Relaxed structures: monolayer Bi2Te3 on TaSe2

The learned potential PET-MAD placed the sheet on the contact. DFT then relaxed the sheet and the contact's outer planes.

The sheet on a slab of the contact (Bi8Se28Ta14Te12), relaxed in r2SCAN+rVV10:
62
Lattice="8.7441 0 0 -4.3721 7.5726 0 0 0 35.0973" pbc="T T F"
Se 4.997 0.721 7.099
Se -0.625 1.803 7.099
Se 2.498 2.885 7.099
Se 5.621 3.967 7.099
Se 0 5.048 7.099
Se 3.123 6.13 7.099
Se -2.498 7.212 7.099
Ta 6.87 0.361 8.815
Ta 1.249 1.442 8.815
Ta 4.372 2.524 8.815
Ta -1.249 3.606 8.815
Ta 1.874 4.688 8.815
Ta 4.997 5.77 8.815
Ta -0.625 6.851 8.815
Se 4.997 0.721 10.518
Se -0.625 1.803 10.518
Se 2.498 2.885 10.518
Se 5.621 3.967 10.518
Se 0 5.048 10.518
Se 3.123 6.13 10.518
Se -2.498 7.212 10.518
Se 3.089 1.107 13.634
Se 6.242 2.162 13.553
Se 0.606 3.266 13.622
Se 3.734 4.298 13.62
Se -1.838 5.419 13.637
Se 1.275 6.491 13.622
Se 4.36 7.531 13.635
Ta 6.837 0.436 15.334
Ta 1.139 1.455 15.32
Ta 4.446 2.507 15.333
Ta -1.297 3.54 15.333
Ta 1.875 4.686 15.343
Ta 5.028 5.67 15.319
Ta -0.56 6.933 15.319
Se 3.076 1.105 17.003
Se -1.833 5.431 16.997
Se 4.368 7.52 17.003
Se 6.242 2.162 17.128
Se 0.605 3.255 17.052
Se 3.745 4.303 17.053
Se 1.265 6.498 17.05
Te 4.103 0.926 20.425
Te -0.297 0.965 20.424
Te -2.504 4.707 20.427
Te 1.891 4.722 20.424
Bi -0.297 3.466 22.149
Bi -2.481 7.248 22.128
Bi 1.897 7.246 22.149
Bi 4.073 3.457 22.151
Te 1.879 2.192 24.199
Te 6.263 2.198 24.205
Te -0.294 5.998 24.197
Te 4.088 5.979 24.198
Bi 1.891 4.723 26.249
Bi -0.295 0.937 26.256
Bi 4.077 0.937 26.255
Bi -2.481 4.723 26.255
Te -0.291 3.46 27.969
Te 4.077 3.465 27.969
Te -2.481 7.247 27.973
Te 1.887 7.245 27.97
